Relaxed surfaces of TaNb3Se2 (C2/m)

Miller indices refer to the conventional cell with roughly a = 14.1 Å, b = 3.4 Å, c = 9.4 Å, beta = 92.4°. A slab's termination, or an adsorbate's site, needn't be the most stable one. Unless it was free, the lattice is the bulk crystal's, which may come from another functional.

A (001) slab (6 Nb, 4 Se and 2 Ta atoms), relaxed in r2SCAN with the first 6 atoms held:
12
Lattice="3.4291 0 0 -1.7145 7.0215 0 0 0 21.937" pbc="T T F"
Se 0 5.327 6.279
Nb 1.715 3.359 6.524
Se 0 1.321 6.721
Nb 1.715 6.068 8.355
Ta 0 3.67 8.577
Nb 1.715 1.431 8.776
Nb 0 5.995 10.653
Ta 1.714 3.692 10.858
Nb -0.001 1.265 11.069
Se 1.714 6.027 12.709
Nb 0 3.995 12.905
Se 1.715 2.03 13.154

A (001) slab with H added as an adsorbate (1 H, 12 Nb, 8 Se and 4 Ta atoms), relaxed in r2SCAN with the first 12 atoms held:
25
Lattice="6.8582 0 0 -1.7145 7.0215 0 0 0 21.937" pbc="T T F"
Se 0 5.327 6.279
Se 3.429 5.327 6.279
Nb 1.715 3.359 6.524
Nb 5.144 3.359 6.524
Se 0 1.321 6.721
Se 3.429 1.321 6.721
Nb 1.715 6.068 8.355
Nb 5.144 6.068 8.355
Ta 0 3.67 8.577
Ta 3.429 3.67 8.577
Nb 1.715 1.431 8.776
Nb 5.144 1.431 8.776
H 1.715 0.819 10.591
Nb 0.002 5.942 10.699
Nb 3.429 5.983 10.686
Ta 1.723 3.688 10.873
Ta 5.137 3.697 10.874
Nb -0.064 1.262 11.143
Nb 3.494 1.259 11.141
Se 5.135 6.027 12.747
Se 1.727 6.047 12.751
Nb 0.018 3.996 12.916
Nb 3.411 3.99 12.928
Se 1.714 2.034 13.231
Se 5.147 2.041 13.208

A (001) slab with H added as an adsorbate (1 H, 12 Nb, 8 Se and 4 Ta atoms), relaxed in r2SCAN with the first 12 atoms held:
25
Lattice="6.8582 0 0 -1.7145 7.0215 0 0 0 21.937" pbc="T T F"
Se 0 5.327 6.279
Se 3.429 5.327 6.279
Nb 1.715 3.359 6.524
Nb 5.144 3.359 6.524
Se 0 1.321 6.721
Se 3.429 1.321 6.721
Nb 1.715 6.068 8.355
Nb 5.144 6.068 8.355
Ta 0 3.67 8.577
Ta 3.429 3.67 8.577
Nb 1.715 1.431 8.776
Nb 5.144 1.431 8.776
Nb -0.001 5.981 10.638
Nb 3.429 5.99 10.64
Ta 1.73 3.701 10.862
Ta 5.13 3.7 10.862
Nb 0.001 1.265 11.058
Nb 3.429 1.267 11.069
Se 1.712 5.998 12.678
Se 5.148 6.009 12.68
Nb 3.438 3.992 12.933
Nb -0.008 3.984 13.039
Se 1.718 2.03 13.136
Se 5.142 2.018 13.135
H -0.02 4.553 14.759

A (001) slab with Cl added as an adsorbate (1 Cl, 12 Nb, 8 Se and 4 Ta atoms), relaxed in r2SCAN with the first 12 atoms held:
25
Lattice="6.8582 0 0 -1.7145 7.0215 0 0 0 21.937" pbc="T T F"
Se 0 5.327 6.279
Se 3.429 5.327 6.279
Nb 1.715 3.359 6.524
Nb 5.144 3.359 6.524
Se 0 1.321 6.721
Se 3.429 1.321 6.721
Nb 1.715 6.068 8.355
Nb 5.144 6.068 8.355
Ta 0 3.67 8.577
Ta 3.429 3.67 8.577
Nb 1.715 1.431 8.776
Nb 5.144 1.431 8.776
Nb -0.001 5.976 10.642
Nb 3.43 5.982 10.642
Ta 1.717 3.692 10.876
Ta 5.143 3.692 10.874
Nb 0.002 1.268 11.063
Nb 3.428 1.266 11.065
Se 1.718 5.996 12.662
Se 5.143 6.004 12.664
Nb 3.439 3.98 12.936
Se 1.722 2.014 13.126
Se 5.139 1.999 13.12
Nb -0.01 3.974 13.093
Cl -0.008 4.403 15.443

A (001) slab with Cl added as an adsorbate (1 Cl, 12 Nb, 8 Se and 4 Ta atoms), relaxed in r2SCAN with the first 12 atoms held:
25
Lattice="6.8582 0 0 -1.7145 7.0215 0 0 0 21.937" pbc="T T F"
Se 0 5.327 6.279
Se 3.429 5.327 6.279
Nb 1.715 3.359 6.524
Nb 5.144 3.359 6.524
Se 0 1.321 6.721
Se 3.429 1.321 6.721
Nb 1.715 6.068 8.355
Nb 5.144 6.068 8.355
Ta 0 3.67 8.577
Ta 3.429 3.67 8.577
Nb 1.715 1.431 8.776
Nb 5.144 1.431 8.776
Nb -0.033 5.969 10.658
Nb 3.462 5.962 10.654
Ta 1.712 3.691 10.856
Ta 5.149 3.691 10.893
Nb 3.456 1.275 11.044
Nb -0.036 1.26 11.063
Se 1.731 6.092 12.607
Se 5.136 5.879 12.731
Se 1.699 1.874 13.028
Nb 0.203 3.984 13.057
Nb 3.221 3.963 13.066
Se 5.152 2.132 13.167
Cl 1.736 4.232 15.26
